Relaxed surfaces of Ni7Sc8Sb8Ba2S2 (P-4m2)

Miller indices refer to the conventional cell with roughly a = 4.3 Å, c = 30.6 Å. A slab's termination, or an adsorbate's site, needn't be the most stable one. Unless it was free, the lattice is the bulk crystal's, which may come from another functional.

A (001) slab with Ba2S2 beyond the crystal's formula (4 Ba, 7 Ni, 4 S, 8 Sb and 8 Sc atoms), relaxed in r2SCAN:
31
Lattice="4.3147 0 0 0 4.3147 0 0 0 50.1749" pbc="T T F"
S 2.157 0 8.061
Ba 0 2.157 8.136
Ba 2.157 0 11.267
S 0 2.157 11.532
Sc 0 2.157 14.302
Sb 2.157 0 14.573
Ni 2.157 2.157 15.999
Sc 2.157 0 17.537
Sb 0 2.157 17.48
Ni 0 0 19.022
Sb 2.157 0 20.548
Sc 0 2.157 20.529
Ni 2.157 2.157 22.056
Sc 2.157 0 23.575
Sb 0 2.157 23.569
Ni 0 0 25.087
Sb 2.157 0 26.606
Sc 0 2.157 26.6
Ni 2.157 2.157 28.119
Sc 2.157 0 29.646
Sb 0 2.157 29.627
Ni 0 0 31.153
Sc 0 2.157 32.638
Sb 2.157 0 32.695
Ni 2.157 2.157 34.176
Sb 0 2.157 35.602
Sc 2.157 0 35.873
S 2.157 0 38.643
Ba 0 2.157 38.908
Ba 2.157 0 42.039
S 0 2.157 42.114

A (001) slab (2 Ba, 7 Ni, 2 S, 8 Sb and 8 Sc atoms), relaxed in r2SCAN:
27
Lattice="4.3147 0 0 0 4.3147 0 0 0 43.4394" pbc="T T F"
Ba 2.157 0 7.905
S 0 2.157 8.302
Sc 0 2.157 10.952
Sb 2.157 0 11.199
Ni 2.157 2.157 12.633
Sb 0 2.157 14.113
Sc 2.157 0 14.166
Ni 0 0 15.654
Sb 2.157 0 17.179
Sc 0 2.157 17.162
Ni 2.157 2.157 18.688
Sc 2.157 0 20.206
Sb 0 2.157 20.201
Ni 0 0 21.72
Sb 2.157 0 23.238
Sc 0 2.157 23.233
Ni 2.157 2.157 24.751
Sc 2.157 0 26.278
Sb 0 2.157 26.261
Ni 0 0 27.786
Sb 2.157 0 29.326
Sc 0 2.157 29.273
Ni 2.157 2.157 30.806
Sb 0 2.157 32.241
Sc 2.157 0 32.487
S 2.157 0 35.138
Ba 0 2.157 35.534
